Relaxed structures: In0.0625Al0.9375As0.25Sb0.75/GaSb on GaSb(110)

Each layer is strained to the substrate's lattice, and an alloy is one quasirandom cell.

A superlattice of the two layers (Al30As8Ga32In2Sb56), relaxed in r2SCAN:
128
Lattice="8.6394 0 0 0 12.218 0 0 0 34.3582" pbc="T T T"
Sb 2.132 4.521 1.11
Sb 6.501 4.527 1.142
Al 4.317 6.036 1.067
Sb 2.225 10.625 1.149
Sb 6.411 10.63 1.108
In 8.632 0.081 1.173
Al 8.635 6.136 1.208
Al 4.326 0.053 1.252
Al 2.168 2.887 3.231
Sb 4.336 7.567 3.222
As 8.615 7.568 3.249
Al 2.056 8.989 3.244
Al 6.576 9.023 3.207
As 4.339 1.554 3.254
As 8.621 1.629 3.322
Al 6.474 2.98 3.333
Al 4.319 0.036 5.222
Al 8.637 0.065 5.229
Al 8.539 6.049 5.243
Sb 2.157 4.567 5.285
As 6.494 4.551 5.295
Al 4.435 5.961 5.313
Sb 2.14 10.701 5.278
Sb 6.496 10.701 5.271
Sb 8.619 1.602 7.383
Al 6.478 3.155 7.36
Sb 4.337 7.569 7.44
Al 2.169 9.142 7.437
Al 6.47 9.168 7.45
Sb 4.342 1.528 7.461
Al 2.164 3.07 7.461
Sb 8.622 7.592 7.457
Al 4.321 6.053 9.634
Al 4.334 0.062 9.735
In 8.625 0.072 9.719
Sb 2.136 4.536 9.669
Sb 6.498 4.535 9.651
Al 8.631 6.139 9.717
Sb 2.231 10.62 9.659
Sb 6.405 10.622 9.663
As 4.338 1.554 11.741
Al 2.171 2.893 11.775
Al 6.474 2.976 11.837
Sb 4.332 7.571 11.794
As 8.619 7.576 11.75
Al 2.057 9.004 11.774
Al 6.576 9.024 11.764
As 8.624 1.632 11.863
Al 4.321 0.039 13.709
Al 8.54 6.045 13.734
Al 8.638 0.086 13.786
As 6.503 4.54 13.806
Sb 2.149 4.552 13.847
Sb 2.137 10.715 13.806
Sb 6.501 10.715 13.815
Al 4.435 5.948 13.878
Sb 4.345 1.55 15.925
Al 6.489 3.152 15.884
Sb 8.62 7.599 15.928
Sb 8.617 1.554 16.002
Al 2.156 3.055 16.03
Sb 4.341 7.603 15.98
Al 2.158 9.145 15.96
Al 6.483 9.183 15.997
Ga 4.328 0.03 18.116
Sb 6.475 4.61 18.125
Ga 8.637 6.133 18.145
Sb 2.164 10.704 18.13
Ga 8.634 0.015 18.154
Sb 2.166 4.614 18.181
Ga 4.324 6.144 18.182
Sb 6.478 10.707 18.172
Sb 0.004 1.547 20.309
Sb 4.317 1.546 20.292
Ga 2.16 3.08 20.327
Ga 6.48 3.071 20.284
Sb 0.003 7.669 20.302
Sb 4.318 7.67 20.331
Ga 2.162 9.202 20.313
Ga 6.479 9.19 20.333
Ga -0.001 0.028 22.473
Ga 4.321 0.028 22.467
Sb 2.16 4.605 22.483
Sb 6.48 4.601 22.453
Ga 0 6.135 22.464
Ga 4.32 6.131 22.477
Sb 2.159 10.719 22.477
Sb 6.481 10.718 22.485
Sb -0.001 1.555 24.63
Sb 4.32 1.553 24.637
Ga 2.159 3.08 24.639
Ga 6.48 3.083 24.625
Sb 4.321 7.656 24.635
Sb 8.639 7.656 24.637
Ga 2.16 9.186 24.635
Ga 6.479 9.186 24.64
Ga 4.32 0.026 26.806
Ga 8.638 0.026 26.786
Sb 2.16 4.601 26.801
Sb 6.479 4.601 26.798
Ga 0 6.132 26.808
Ga 4.32 6.129 26.793
Sb 2.158 10.715 26.796
Sb 6.481 10.716 26.797
Sb 8.638 1.543 28.947
Sb 4.32 7.67 28.939
Sb 4.32 1.546 28.984
Ga 2.157 3.073 28.96
Ga 6.481 3.076 28.966
Sb 8.638 7.656 28.981
Ga 2.157 9.189 28.959
Ga 6.481 9.189 28.956
Ga 8.638 0.005 31.097
Sb 2.169 4.618 31.103
Sb 6.469 4.615 31.123
Ga 4.319 6.144 31.086
Sb 2.163 10.705 31.127
Sb 6.474 10.704 31.122
Ga 4.32 0.023 31.159
Ga 0 6.137 31.159
Sb 0.003 1.602 33.191
Ga 2.171 3.09 33.248
Ga 6.466 3.08 33.275
Sb 0.002 7.65 33.347
Sb 4.314 7.617 33.271
Ga 2.172 9.18 33.286
Ga 6.464 9.165 33.269
Sb 4.314 1.526 33.352
